Relaxed point defects in Sc2GeSe4 (Fd-3m)

Each is one defect in a periodic cell, named by the atoms that it adds and removes. Nearby atoms may have rearranged, and its site needn't be the most stable one. Unless it was free, the lattice is the bulk crystal's, which may come from another functional.

As in place of one Se atom (AsGe8Sc16Se31, charge +1), relaxed in r2SCAN+rVV10:
56
Lattice="0 11.2532 0 -11.2532 0 0 0 0 11.2532" pbc="T T T"
Sc -11.217 0.037 0.019
Sc -5.655 5.6 0.001
Sc -8.396 2.857 0.06
Se -2.939 5.738 0.127
Se -5.516 8.316 0.127
Se -8.512 0.147 0.164
Se -11.107 2.742 0.164
Ge -4.214 1.392 1.402
Ge -9.861 7.04 1.402
Se -11.146 0.108 2.733
Se -2.933 8.321 2.698
As -8.487 2.767 2.78
Se -5.631 5.624 2.836
Sc -2.803 5.604 2.838
Sc -5.65 8.452 2.837
Sc -8.418 0.027 2.87
Sc -11.227 2.836 2.87
Se -2.709 2.923 2.898
Se -0.136 5.521 2.939
Se -8.331 8.545 2.898
Se -5.734 11.118 2.939
Ge -7.12 4.135 4.146
Ge -1.413 9.841 4.246
Se -2.697 5.557 5.525
Se -5.697 8.556 5.524
Sc -5.675 0.011 5.608
Se -5.629 2.828 5.636
Sc -2.853 2.865 5.58
Se -0.163 2.901 5.561
Sc -11.243 5.58 5.609
Se -8.426 5.626 5.637
Sc -8.389 8.401 5.581
Se -8.353 11.09 5.56
Se -2.983 0.168 5.697
Se -11.085 8.271 5.697
Ge -9.849 1.404 7.034
Ge -4.205 7.049 7.06
Se -5.542 0.127 8.316
Se -2.985 2.753 8.281
Se -11.127 5.711 8.317
Se -8.501 8.269 8.281
Sc -2.83 0.046 8.403
Sc -5.679 2.837 8.445
Sc -8.418 5.574 8.444
Sc -11.207 8.424 8.403
Se -2.671 8.583 8.52
Se -0.087 11.167 8.529
Se -8.36 2.894 8.588
Se -5.744 5.511 8.575
Ge -1.413 4.196 9.854
Ge -7.058 9.842 9.853
Se -5.699 2.92 11.134
Se -8.334 5.554 11.134
Se -0.08 8.571 11.116
Se -2.682 11.175 11.117
Sc -2.795 8.46 11.235

As in place of one Se atom (AsGe16Sc32Se63, atomic moments summing to 0.7 μB), relaxed in r2SCAN+rVV10:
112
Lattice="-11.2532 0 11.2532 0 11.2532 11.2532 -11.2532 11.2532 0" pbc="T T T"
Se -5.537 5.723 2.698
Se -11.12 11.393 2.729
Sc -2.831 5.611 2.813
Sc -5.643 8.428 2.81
Se -2.694 2.919 2.917
Se -8.339 8.563 2.919
Ge -7.043 4.203 4.214
Ge -12.653 9.845 4.197
Se -2.718 5.513 5.52
Se -5.743 8.541 5.517
Se -8.332 11.125 5.545
Se -11.384 14.184 5.538
Sc -2.823 2.803 5.611
Sc -0.007 5.616 5.622
Sc -8.449 8.43 5.614
Sc -5.641 11.243 5.619
Se -5.524 2.682 5.727
Se -8.559 5.726 5.719
Se -11.159 8.329 5.734
Se -14.171 11.341 5.725
Ge -4.216 7.039 7.038
Ge -9.86 12.651 7.024
Se -11.154 5.726 8.332
Se -8.556 8.32 8.323
Se -16.785 11.343 8.337
Se -5.52 11.373 8.324
Se -14.188 13.948 8.318
Se -11.139 16.984 8.328
Sc -5.642 2.805 8.429
Sc -8.442 5.612 8.423
Sc -11.257 8.43 8.439
Sc -14.073 11.248 8.438
Se -5.735 5.516 8.536
Se -11.369 11.137 8.547
Se -8.341 14.165 8.538
Se -8.336 2.92 8.561
Se -13.958 8.546 8.554
Se -2.692 8.56 8.565
Ge -7.032 9.831 9.837
Ge -12.672 15.465 9.84
Ge -12.656 4.203 9.854
Ge -18.31 9.845 9.856
Se -8.326 5.543 11.12
Se -11.367 8.54 11.145
Se -13.964 11.139 11.142
Se -16.969 14.185 11.123
Se -5.741 14.175 11.124
Se -8.335 16.767 11.124
Sc -5.635 5.618 11.248
Sc -11.261 11.245 11.25
Se -2.694 11.154 11.158
Sc -8.442 14.061 11.24
Sc -5.631 16.876 11.243
Se -11.353 19.815 11.157
Sc -14.072 8.432 11.255
Sc -22.483 11.28 11.278
Se -8.549 11.347 11.349
Sc -19.665 14.098 11.31
Sc -14.064 19.695 11.27
Se -11.119 2.721 11.387
Se -14.176 5.729 11.356
Se -16.775 8.33 11.353
Se -5.518 8.319 11.377
Se -19.779 11.392 11.389
Se -11.149 13.949 11.357
Se -14.184 16.985 11.372
Ge -15.489 12.65 12.649
Ge -9.857 7.015 12.652
Ge -4.221 12.664 12.665
Ge -9.843 18.285 12.665
Se -8.559 13.946 13.948
Se -14.186 8.321 13.957
Se -11.159 11.346 13.961
As -19.746 14.004 14.016
Se -16.826 16.934 13.991
Se -14.206 19.557 13.974
Sc -8.445 11.242 14.062
Sc -19.666 11.304 14.097
Sc -22.451 14.099 14.095
Sc -11.266 14.06 14.064
Sc -14.091 16.858 14.074
Sc -16.905 19.667 14.075
Se -11.388 5.544 14.183
Se -8.349 8.541 14.16
Se -16.966 11.123 14.181
Se -5.741 11.125 14.172
Se -13.97 14.161 14.164
Se -11.384 16.767 14.172
Ge -18.358 15.399 15.405
Ge -12.673 9.832 15.48
Se -8.336 11.124 16.766
Se -11.385 14.174 16.765
Se -13.971 16.768 16.773
Se -16.994 19.789 16.77
Se -16.827 13.984 16.932
Sc -14.088 14.071 16.861
Se -19.773 16.936 16.936
Sc -11.266 16.874 16.876
Sc -19.689 19.668 16.857
Sc -16.885 22.489 16.876
Se -11.132 8.317 16.989
Se -14.189 11.373 16.988
Ge -9.841 12.666 18.284
Ge -15.473 18.287 18.287
Se -14.197 13.962 19.561
Se -19.79 19.559 19.556
Sc -14.061 11.265 19.699
Sc -16.897 14.073 19.672
Sc -19.687 16.861 19.671
Sc -22.492 19.696 19.699
Se -11.35 11.155 19.812
Se -16.987 16.772 19.789

Ca in place of one Sc atom (CaGe16Sc31Se64, charge -1), relaxed in r2SCAN+rVV10:
112
Lattice="-11.2532 0 11.2532 0 11.2532 11.2532 -11.2532 11.2532 0" pbc="T T T"
Sc -5.625 5.628 0.002
Se -5.517 5.738 2.708
Sc -2.805 5.627 2.825
Sc -5.631 8.453 2.823
Se -2.681 2.936 2.935
Se -8.32 8.579 2.936
Se -11.099 11.407 2.883
Ge -7.035 4.217 4.221
Ge -12.646 9.857 4.232
Se -2.705 5.523 5.523
Se -5.737 8.552 5.517
Se -11.365 14.198 5.547
Sc -5.625 0.002 5.628
Sc -2.805 2.823 5.627
Sc -11.251 5.628 5.629
Sc 0.001 5.628 5.628
Sc -8.431 8.452 5.625
Se -8.315 11.152 5.553
Sc -5.626 11.255 5.628
Se -5.514 2.706 5.743
Se -8.546 5.737 5.74
Se -11.13 8.333 5.748
Se -14.17 11.372 5.745
Ge -4.23 7.029 7.021
Ge -9.846 12.667 7.035
Se -11.131 5.742 8.339
Se -8.543 8.335 8.334
Se -16.762 11.371 8.338
Se -5.548 11.356 8.316
Se -14.171 13.963 8.336
Se -11.143 16.957 8.316
Sc -11.242 8.446 8.447
Sc -0.013 8.416 8.415
Sc -2.837 11.236 8.411
Sc -14.061 11.263 8.446
Se -5.728 5.525 8.548
Sc -8.428 5.627 8.451
Se -2.725 8.524 8.523
Sc -16.879 14.077 8.452
Se -8.328 14.175 8.546
Se -8.316 2.937 8.579
Se -13.947 8.559 8.558
Se -11.359 11.149 8.555
Ge -7.031 9.845 9.85
Ge -12.647 4.229 9.861
Ge -18.275 9.858 9.864
Ge -12.657 15.475 9.85
Se -8.31 5.554 11.148
Se -11.362 8.561 11.145
Se -13.95 11.149 11.147
Se -2.878 11.104 11.096
Se -16.959 14.2 11.147
Se -5.744 14.177 11.134
Se -8.333 16.766 11.134
Se -11.406 19.627 11.097
Sc -2.835 8.418 11.235
Sc -8.443 14.064 11.246
Ca -11.25 0.004 11.252
Sc -5.622 5.631 11.254
Sc -14.06 8.447 11.264
Sc -11.252 11.255 11.255
Sc -19.664 14.095 11.277
Se -11.093 2.887 11.413
Se -14.169 5.744 11.376
Se -16.758 8.333 11.376
Se -5.54 8.313 11.364
Se -19.622 11.409 11.413
Se -8.553 11.361 11.363
Se -11.141 13.949 11.365
Se -14.189 16.96 11.363
Ge -4.226 12.653 12.646
Ge -9.855 18.283 12.649
Ge -9.846 7.036 12.66
Ge -15.473 12.665 12.661
Se -14.183 19.576 13.934
Se -14.175 8.335 13.964
Se -11.144 11.36 13.954
Se -19.777 13.987 13.988
Se -8.555 13.951 13.952
Se -16.772 16.988 13.961
Sc -8.442 11.248 14.063
Sc -19.666 11.275 14.098
Sc -22.489 14.095 14.095
Sc -11.26 14.064 14.063
Sc -14.073 16.885 14.06
Sc -16.874 19.689 14.059
Se -11.361 5.553 14.195
Se -8.331 8.547 14.173
Se -5.74 11.141 14.173
Se -16.956 11.153 14.195
Se -13.96 14.176 14.175
Se -11.37 16.768 14.172
Ge -12.657 9.844 15.475
Ge -18.271 15.483 15.488
Se -8.332 11.138 16.764
Se -11.373 14.177 16.762
Se -13.957 16.773 16.771
Se -16.99 19.805 16.768
Sc -14.073 14.058 16.885
Sc -19.698 19.687 16.883
Se -11.139 8.311 16.962
Se -14.19 11.357 16.956
Se -16.767 13.958 16.992
Se -19.799 16.986 16.986
Ge -9.854 12.656 18.278
Ge -15.468 18.293 18.289
Se -11.403 11.105 19.622
Se -14.183 13.932 19.574
Se -19.821 19.575 19.575
Sc -16.872 14.057 19.686
Sc -19.697 16.884 19.685
Se -16.986 16.772 19.802

Sn in place of one Sc atom (Ge8Sc15Se32Sn, charge +1), relaxed in r2SCAN+rVV10:
56
Lattice="0 11.2532 0 -11.2532 0 0 0 0 11.2532" pbc="T T T"
Sc -2.826 8.422 0.008
Se -8.513 0.102 0.105
Se -11.151 2.74 0.103
Se -2.919 5.738 0.119
Se -5.513 8.334 0.118
Ge -4.232 1.418 1.408
Ge -9.831 7.019 1.411
Se -11.159 0.093 2.711
Se -8.535 2.72 2.701
Se -5.517 5.739 2.704
Se -2.905 8.347 2.709
Sc -8.405 0.011 2.843
Sc -11.245 2.848 2.842
Sc -2.822 5.624 2.824
Sc -5.629 8.434 2.823
Se -2.698 2.902 2.917
Se -0.12 5.532 2.928
Se -8.349 8.559 2.92
Se -5.721 11.136 2.928
Ge -7.028 4.225 4.225
Ge -1.414 9.838 4.238
Se -0.11 2.914 5.518
Se -2.704 5.51 5.521
Se -5.741 8.549 5.519
Se -8.338 11.144 5.52
Sc -2.82 2.811 5.621
Sc -0.002 5.623 5.627
Sc -8.44 8.432 5.623
Sc -5.629 11.251 5.628
Se -2.92 0.101 5.731
Se -5.519 2.699 5.733
Se -8.553 5.733 5.731
Se -11.149 8.332 5.731
Ge -9.831 1.422 7.011
Ge -4.221 7.032 7.022
Se -5.532 0.118 8.328
Se -2.9 2.692 8.324
Se -11.132 5.717 8.328
Se -8.554 8.348 8.325
Sc -5.619 2.823 8.429
Sc -8.426 5.63 8.427
Sc -0.005 8.404 8.409
Sc -2.846 11.24 8.407
Se -5.727 5.521 8.541
Se -0.088 11.161 8.53
Se -8.338 2.91 8.55
Se -2.714 8.533 8.556
Ge -1.421 4.233 9.841
Ge -7.019 9.833 9.842
Se -5.723 2.929 11.133
Se -8.322 5.528 11.131
Se -0.083 8.521 11.145
Se -2.727 11.165 11.144
Sn -11.247 0.005 11.248
Sc -8.406 2.844 11.249
Sc -5.621 5.632 11.251

Sn in place of one Sc atom (Ge16Sc31Se64Sn, charge -1), relaxed in r2SCAN+rVV10:
112
Lattice="-11.2532 0 11.2532 0 11.2532 11.2532 -11.2532 11.2532 0" pbc="T T T"
Sc -5.622 5.63 0.008
Sn -11.255 11.249 0.034
Se -5.514 5.748 2.714
Se -8.311 8.592 2.948
Se -11.083 11.435 2.937
Se -2.674 2.952 2.955
Ge -7.028 4.225 4.228
Ge -12.646 9.858 4.245
Se -2.697 5.542 5.535
Se -5.719 8.56 5.524
Sc -11.246 5.638 5.629
Sc -8.415 8.459 5.635
Se -8.289 11.156 5.582
Sc -16.866 11.259 5.629
Sc -14.054 14.092 5.643
Se -11.36 14.219 5.581
Se -8.54 5.743 5.747
Se -5.511 2.71 5.754
Se -11.119 8.345 5.754
Se -14.158 11.383 5.754
Ge -4.238 7.02 7.03
Ge -9.834 12.673 7.05
Se -11.136 5.746 8.34
Se -8.536 8.331 8.342
Se -16.757 11.362 8.341
Se -5.538 11.358 8.314
Se -11.133 16.96 8.314
Se -14.176 13.968 8.35
Sc -8.435 5.622 8.46
Sc -11.237 8.453 8.457
Se -2.719 8.524 8.507
Sc -14.052 11.266 8.458
Sc -16.887 14.067 8.465
Se -8.325 2.931 8.595
Se -5.74 5.511 8.561
Se -13.943 8.56 8.559
Se -11.349 11.157 8.562
Se -8.32 14.174 8.552
Ge -7.031 9.848 9.843
Ge -12.653 15.475 9.845
Ge -12.637 4.231 9.874
Ge -18.276 9.867 9.874
Se -2.899 11.078 11.084
Se -5.735 14.173 11.146
Se -8.333 16.771 11.141
Se -11.421 19.609 11.078
Se -8.314 5.556 11.157
Sc -2.855 8.393 11.217
Se -11.354 8.559 11.156
Se -13.949 11.154 11.158
Se -16.957 14.195 11.16
Sc -14.055 8.45 11.264
Sc -11.247 11.258 11.262
Sc -19.656 14.107 11.297
Sc -8.439 14.064 11.255
Sc -16.883 16.876 11.255
Se -14.165 5.743 11.38
Se -16.76 8.34 11.375
Se -5.554 8.305 11.351
Se -19.613 11.427 11.448
Se -8.545 11.36 11.364
Se -11.141 13.957 11.366
Se -14.198 16.944 11.354
Se -11.085 2.887 11.454
Ge -9.836 7.045 12.674
Ge -15.459 12.673 12.675
Ge -4.215 12.653 12.654
Ge -9.853 18.287 12.654
Se -14.181 19.573 13.915
Se -14.172 8.343 13.962
Sc -5.613 8.439 14.048
Se -11.14 11.364 13.964
Se -19.769 13.998 14.011
Se -8.547 13.959 13.959
Se -16.769 16.992 13.951
Sc -14.056 5.639 14.087
Sc -16.877 8.463 14.08
Sc -19.639 11.284 14.136
Sc -8.437 11.255 14.065
Sc -22.484 14.127 14.14
Sc -11.251 14.068 14.066
Sc -14.07 16.887 14.052
Se -11.359 5.574 14.207
Se -8.321 8.553 14.177
Se -5.732 11.147 14.169
Se -16.938 11.16 14.205
Se -13.952 14.181 14.185
Se -11.365 16.774 14.171
Ge -12.654 9.848 15.468
Ge -18.256 15.495 15.497
Se -8.321 11.144 16.768
Se -11.363 14.186 16.768
Se -13.952 16.781 16.767
Se -16.975 19.807 16.76
Sc -11.246 5.646 16.888
Sc -16.858 11.26 16.887
Sc -14.063 14.067 16.894
Sc -19.683 19.692 16.886
Se -11.127 8.325 16.951
Se -14.175 11.367 16.951
Se -16.757 13.958 16.999
Se -19.795 16.991 16.988
Ge -9.851 12.655 18.281
Ge -15.464 18.293 18.292
Sc -11.259 8.406 19.646
Se -11.398 11.094 19.637
Sc -14.09 11.236 19.65
Se -14.171 13.932 19.584
Se -19.812 19.575 19.576
Sc -16.861 14.056 19.695
Sc -19.69 16.884 19.689
Se -16.981 16.769 19.808

Sn in place of one Sc atom (Ge16Sc31Se64Sn, atomic moments summing to 0.7 μB), relaxed in r2SCAN+rVV10:
112
Lattice="-11.2532 0 11.2532 0 11.2532 11.2532 -11.2532 11.2532 0" pbc="T T T"
Se -5.519 5.745 2.712
Sc -2.807 5.633 2.831
Sc -5.631 8.454 2.821
Se -2.692 2.938 2.936
Se -8.329 8.576 2.925
Se -11.108 11.413 2.881
Ge -7.034 4.223 4.216
Ge -12.651 9.857 4.24
Se -2.708 5.526 5.534
Se -5.728 8.556 5.524
Sc -5.626 0.001 5.628
Sc -2.811 2.823 5.631
Sc -11.251 5.627 5.628
Sc -8.43 8.45 5.623
Se -8.316 11.147 5.555
Sc -5.626 11.253 5.627
Se -11.363 14.195 5.555
Sc -11.252 16.879 5.628
Se -5.522 2.705 5.734
Se -8.539 5.74 5.734
Se -11.134 8.331 5.742
Se -14.169 11.371 5.744
Ge -4.227 7.031 7.03
Ge -9.844 12.662 7.034
Se -11.128 5.746 8.336
Se -8.534 8.34 8.335
Se -16.762 11.368 8.339
Se -5.548 11.359 8.315
Se -14.17 13.961 8.336
Se -11.141 16.951 8.315
Sc -8.423 5.631 8.448
Sc -11.241 8.449 8.448
Sc -0.004 8.4 8.399
Sc -2.841 11.241 8.403
Sc -14.058 11.261 8.448
Sc -16.877 14.074 8.447
Sc -5.619 14.053 8.433
Se -5.722 5.522 8.548
Se -2.716 8.531 8.531
Se -11.351 11.153 8.549
Se -8.334 14.165 8.537
Se -8.317 2.938 8.565
Se -13.952 8.553 8.553
Ge -7.029 9.846 9.842
Ge -12.658 15.47 9.844
Ge -12.648 4.25 9.857
Ge -18.268 9.858 9.856
Se -8.313 5.556 11.148
Se -11.357 8.557 11.149
Se -2.882 11.095 11.101
Se -16.956 14.197 11.149
Se -5.74 14.175 11.137
Se -8.333 16.76 11.127
Se -11.399 19.624 11.098
Sc -2.844 8.403 11.242
Se -13.956 11.154 11.154
Sc -8.444 14.058 11.244
Sn -11.25 0.002 11.251
Sc -16.878 5.628 11.254
Sc -14.058 8.45 11.263
Sc -11.251 11.254 11.253
Sc -19.657 14.106 11.266
Sc -16.876 16.882 11.254
Se -11.102 2.887 11.409
Se -14.169 5.748 11.38
Se -16.762 8.333 11.371
Se -5.546 8.313 11.359
Se -19.619 11.414 11.406
Se -8.547 11.355 11.353
Se -11.145 13.951 11.359
Se -14.187 16.954 11.361
Ge -9.855 18.258 12.649
Ge -9.844 7.037 12.665
Ge -15.475 12.662 12.665
Ge -4.236 12.65 12.651
Se -14.183 19.573 13.944
Se -14.169 8.342 13.971
Se -11.152 11.355 13.958
Se -19.787 13.977 13.977
Se -8.552 13.954 13.955
Se -16.779 16.988 13.96
Sc -5.624 8.436 14.062
Sc -8.446 11.246 14.059
Sc -19.662 11.267 14.103
Sc -22.499 14.107 14.107
Sc -11.262 14.059 14.06
Sc -14.078 16.879 14.061
Se -11.362 5.556 14.194
Se -8.331 8.546 14.171
Se -16.956 11.149 14.193
Se -5.742 11.141 14.171
Se -13.97 14.169 14.171
Se -11.374 16.762 14.172
Ge -12.66 9.846 15.473
Ge -18.276 15.478 15.476
Se -8.336 11.135 16.763
Se -11.37 14.175 16.765
Se -13.964 16.767 16.775
Se -16.982 19.803 16.774
Sc -14.074 14.057 16.884
Sc -19.694 19.683 16.876
Se -11.142 8.31 16.952
Se -14.19 11.36 16.951
Se -16.777 13.952 16.983
Se -19.796 16.98 16.973
Ge -9.85 12.654 18.267
Ge -15.471 18.284 18.292
Se -11.395 11.095 19.622
Se -14.174 13.931 19.581
Se -19.812 19.569 19.57
Sc -19.696 16.874 19.676
Se -16.985 16.762 19.796

P in place of one Se atom (Ge8PSc16Se31, charge +1), relaxed in r2SCAN+rVV10:
56
Lattice="0 11.2532 0 -11.2532 0 0 0 0 11.2532" pbc="T T T"
Sc -11.211 0.057 0.029
Sc -8.391 2.88 0.106
Se -2.935 5.747 0.123
Se -5.519 8.331 0.113
Se -8.51 0.175 0.166
Se -11.1 2.764 0.166
Ge -4.202 1.415 1.403
Ge -9.854 7.064 1.406
Se -11.135 0.142 2.733
Se -2.958 8.317 2.706
P -8.486 2.796 2.774
Se -5.655 5.62 2.819
Sc -2.812 5.6 2.836
Sc -5.674 8.466 2.825
Sc -8.414 0.114 2.867
Sc -11.169 2.862 2.871
Se -2.676 2.927 2.895
Se -0.141 5.541 2.942
Se -8.35 8.604 2.888
Se -5.733 11.139 2.931
Ge -7.164 4.113 4.097
Ge -1.418 9.853 4.23
Se -2.712 5.553 5.524
Se -5.719 8.567 5.509
Sc -5.68 0.02 5.599
Se -5.651 2.828 5.609
Sc -2.856 2.862 5.571
Se -0.156 2.908 5.56
Se -8.445 5.623 5.609
Sc -0.003 5.591 5.61
Sc -8.406 8.42 5.566
Se -8.362 11.119 5.556
Se -2.983 0.162 5.696
Se -11.105 8.288 5.699
Ge -9.848 1.423 7.049
Ge -4.213 7.065 7.049
Se -5.552 0.129 8.312
Se -2.996 2.753 8.269
Se -11.13 5.722 8.32
Se -8.506 8.273 8.265
Sc -2.835 0.048 8.405
Sc -5.689 2.842 8.43
Sc -8.419 5.579 8.428
Sc -11.21 8.438 8.408
Se -2.673 8.586 8.532
Se -0.091 11.181 8.537
Se -8.363 2.906 8.607
Se -5.742 5.52 8.554
Ge -1.416 4.2 9.848
Ge -7.072 9.852 9.846
Se -5.698 2.934 11.126
Se -8.331 5.573 11.122
Se -0.075 8.587 11.126
Se -2.681 11.188 11.121
Sc -5.653 5.614 11.241
Sc -2.797 8.469 11.246

P in place of one Se atom (Ge16PSc32Se63, charge -1), relaxed in r2SCAN+rVV10:
112
Lattice="-11.2532 0 11.2532 0 11.2532 11.2532 -11.2532 11.2532 0" pbc="T T T"
Se -5.529 5.722 2.683
Se -11.126 11.382 2.718
Sc -2.819 5.605 2.804
Sc -5.651 8.434 2.803
Se -2.658 2.919 2.914
Se -8.337 8.593 2.916
Ge -7.032 4.22 4.222
Ge -12.65 9.853 4.199
Se -2.726 5.513 5.511
Se -5.746 8.532 5.508
Se -8.322 11.137 5.537
Se -11.377 14.191 5.535
Sc -2.818 2.804 5.601
Sc -0.012 5.636 5.635
Sc -8.45 8.436 5.603
Sc -5.619 11.243 5.632
Se -5.523 2.679 5.725
Se -8.57 5.726 5.725
Se -11.154 8.327 5.731
Se -14.176 11.348 5.726
Ge -4.221 7.036 7.03
Ge -9.852 12.66 7.02
Se -11.154 5.728 8.329
Se -8.558 8.313 8.311
Se -16.777 11.348 8.328
Se -5.508 11.344 8.341
Se -14.193 13.947 8.31
Se -11.161 16.999 8.345
Sc -5.647 2.804 8.432
Sc -8.447 5.605 8.434
Sc -11.256 8.437 8.436
Sc -14.07 11.25 8.433
Se -5.739 5.513 8.526
Se -13.956 8.552 8.549
Se -11.366 11.143 8.545
Se -8.339 14.168 8.542
Se -8.335 2.918 8.59
Se -2.694 8.562 8.559
Ge -7.044 9.833 9.836
Ge -12.67 15.459 9.838
Ge -12.653 4.201 9.853
Ge -18.304 9.85 9.854
Se -8.318 5.543 11.131
Se -11.368 8.551 11.138
Se -13.959 11.143 11.138
Se -16.966 14.189 11.127
Se -5.735 14.175 11.119
Se -8.334 16.775 11.123
Sc -5.616 5.635 11.242
Sc -14.07 8.437 11.249
Se -2.69 11.166 11.159
Sc -8.434 14.071 11.248
Se -11.348 19.824 11.158
Se -5.503 8.341 11.348
Sc -2.8 8.456 11.257
Sc -22.482 11.282 11.274
Sc -11.254 11.252 11.25
Se -14.161 17.001 11.347
Se -11.122 2.72 11.378
Se -14.177 5.729 11.351
Se -16.774 8.326 11.352
Se -19.786 11.379 11.377
Se -8.548 11.362 11.362
Se -11.138 13.954 11.365
Sc -19.669 14.088 11.383
Ge -9.848 7.026 12.655
Ge -15.482 12.659 12.654
Ge -4.209 12.681 12.674
Ge -9.831 18.302 12.672
Se -14.196 8.313 13.947
Se -16.796 16.96 13.928
Se -11.143 11.362 13.957
P -19.775 13.984 13.98
Se -8.544 13.96 13.959
Se -14.185 19.574 13.954
Sc -8.434 11.251 14.07
Sc -19.672 11.387 14.085
Sc -22.371 14.092 14.085
Sc -11.254 14.072 14.07
Sc -14.1 16.873 14.054
Sc -16.887 19.659 14.052
Se -11.373 5.546 14.186
Se -8.338 8.545 14.167
Se -16.966 11.136 14.182
Se -5.731 11.127 14.169
Se -13.96 14.169 14.165
Se -11.379 16.777 14.17
Ge -18.398 15.357 15.361
Ge -12.671 9.834 15.46
Se -8.334 11.127 16.772
Se -11.383 14.176 16.77
Se -13.981 16.763 16.761
Se -17.001 19.782 16.758
Sc -14.099 14.053 16.87
Sc -11.275 16.874 16.873
Sc -19.707 19.66 16.872
Sc -16.886 22.484 16.871
Se -11.158 8.342 17.002
Se -14.163 11.345 16.996
Se -16.79 13.925 16.963
Se -19.832 16.962 16.962
Ge -9.829 12.68 18.293
Ge -15.478 18.285 18.278
Se -14.185 13.953 19.572
Se -19.806 19.574 19.573
Sc -11.25 8.455 19.705
Sc -14.053 11.258 19.704
Sc -16.886 14.053 19.655
Sc -19.706 16.873 19.657
Se -11.345 11.166 19.813
Se -16.996 16.765 19.776
Sc -16.886 16.873 22.482

P in place of one Se atom (Ge16PSc32Se63, atomic moments summing to 0.7 μB), relaxed in r2SCAN+rVV10:
112
Lattice="-11.2532 0 11.2532 0 11.2532 11.2532 -11.2532 11.2532 0" pbc="T T T"
Se -5.534 5.726 2.694
Se -11.109 11.404 2.736
Sc -2.825 5.606 2.811
Sc -5.648 8.435 2.808
Se -2.662 2.918 2.916
Se -8.34 8.595 2.918
Ge -7.037 4.209 4.221
Ge -12.65 9.848 4.194
Se -2.714 5.511 5.517
Se -5.744 8.544 5.515
Se -8.329 11.137 5.546
Se -11.371 14.186 5.54
Sc -2.815 2.8 5.605
Sc -0.003 5.62 5.625
Sc -8.451 8.438 5.609
Sc -5.636 11.246 5.623
Se -5.52 2.678 5.729
Se -8.563 5.731 5.72
Se -11.163 8.332 5.733
Se -14.167 11.337 5.724
Ge -4.214 7.039 7.037
Ge -9.857 12.652 7.032
Se -11.157 5.726 8.335
Se -8.557 8.318 8.32
Se -16.785 11.34 8.339
Se -5.517 11.373 8.328
Se -14.19 13.946 8.315
Se -11.138 16.987 8.331
Sc -5.646 2.803 8.434
Sc -8.444 5.608 8.428
Sc -11.257 8.431 8.441
Sc -14.071 11.248 8.439
Se -5.735 5.516 8.537
Se -8.341 14.165 8.541
Se -8.336 2.92 8.59
Se -13.958 8.546 8.554
Se -2.687 8.565 8.568
Se -11.369 11.137 8.55
Ge -7.033 9.831 9.837
Ge -12.67 15.463 9.84
Ge -12.654 4.2 9.856
Ge -18.312 9.848 9.858
Se -8.322 5.547 11.13
Se -11.365 8.542 11.146
Se -13.96 11.139 11.142
Se -16.966 14.189 11.132
Se -5.735 14.177 11.118
Se -8.333 16.772 11.118
Se -2.687 11.162 11.164
Sc -8.436 14.066 11.245
Se -11.344 19.82 11.165
Sc -5.63 5.623 11.251
Se -16.775 8.333 11.35
Sc -14.07 8.433 11.255
Sc -11.257 11.247 11.253
Sc -22.473 11.288 11.286
Sc -14.059 19.7 11.274
Se -11.109 2.727 11.396
Se -14.172 5.728 11.352
Se -5.515 8.323 11.377
Se -19.772 11.402 11.397
Se -8.545 11.351 11.352
Se -11.144 13.951 11.361
Sc -19.658 14.105 11.364
Se -14.179 16.989 11.37
Ge -9.853 7.023 12.654
Ge -15.48 12.652 12.651
Ge -4.212 12.674 12.674
Ge -9.832 18.295 12.674
Se -14.189 8.318 13.957
Se -11.155 11.349 13.965
P -19.751 13.996 14.008
Se -8.55 13.953 13.955
Se -16.841 16.919 13.99
Se -14.211 19.552 13.978
Sc -8.439 11.248 14.068
Sc -19.659 11.359 14.103
Sc -22.393 14.106 14.101
Sc -11.26 14.065 14.069
Sc -14.099 16.856 14.074
Sc -16.907 19.659 14.075
Se -11.376 5.547 14.185
Se -8.349 8.546 14.159
Se -16.962 11.134 14.183
Se -5.736 11.12 14.172
Se -13.964 14.162 14.163
Se -11.389 16.773 14.171
Ge -18.41 15.347 15.352
Ge -12.673 9.832 15.478
Se -8.334 11.12 16.77
Se -11.388 14.176 16.77
Se -13.975 16.768 16.771
Se -16.994 19.786 16.769
Se -16.842 13.984 16.916
Sc -14.096 14.071 16.858
Se -19.772 16.922 16.92
Sc -11.27 16.874 16.874
Sc -19.688 19.659 16.854
Sc -16.886 22.484 16.874
Se -11.132 8.321 16.992
Se -14.185 11.373 16.99
Ge -9.831 12.675 18.293
Ge -15.472 18.287 18.286
Se -14.202 13.966 19.555
Se -19.786 19.555 19.551
Sc -14.057 11.27 19.703
Sc -16.9 14.074 19.662
Sc -19.686 16.858 19.661
Sc -22.488 19.7 19.702
Se -11.342 11.163 19.818
Se -16.987 16.772 19.785
Sc -16.885 16.875 22.491
